Relaxed crystal structures

Hg3Cl2 (I4/mmm), relaxed in r2SCAN+rVV10:
{"group": "I4/mmm", "cell": {"a": 4.412, "c": 16.267}, "sites": [["Hg", "2a", 0, 0, 0], ["Hg", "4e", 0, 0, 0.1601], ["Cl", "4e", 0, 0, 0.3139]]}

Hg2Cl (I4/mmm), relaxed in r2SCAN+rVV10:
{"group": "I4/mmm", "cell": {"a": 4.354, "c": 16.854}, "sites": [["Hg", "2a", 0, 0, 0], ["Hg", "2b", 0, 0, 0.5], ["Hg", "4e", 0, 0, 0.1565], ["Cl", "4e", 0, 0, 0.3066]]}

Hg3OCl2 (Imma), relaxed in r2SCAN+rVV10:
{"group": "Imma", "cell": {"a": 6.404, "b": 13.945, "c": 6.398}, "sites": [["Hg", "4c", 0.25, 0.25, 0.25], ["Hg", "8h", 0, 0.0861, 0.9243], ["O", "4e", 0, 0.25, 0.0415], ["Cl", "8h", 0, 0.1237, 0.5279]]}

Hg6PtCl4 (C2/m), relaxed in r2SCAN+rVV10:
{"group": "C2/m", "cell": {"a": 15.463, "b": 4.72, "c": 11.1, "beta": 132.15}, "sites": [["Pt", "2a", 0, 0, 0], ["Hg", "4i", -0.1135, 0.5, -0.0364], ["Hg", "4i", 0.1995, 0, 0.3001], ["Hg", "4i", 0.0625, 0, 0.8322], ["Cl", "4i", 0.3803, 0, 0.5848], ["Cl", "4i", 0.139, 0, 0.7019]]}
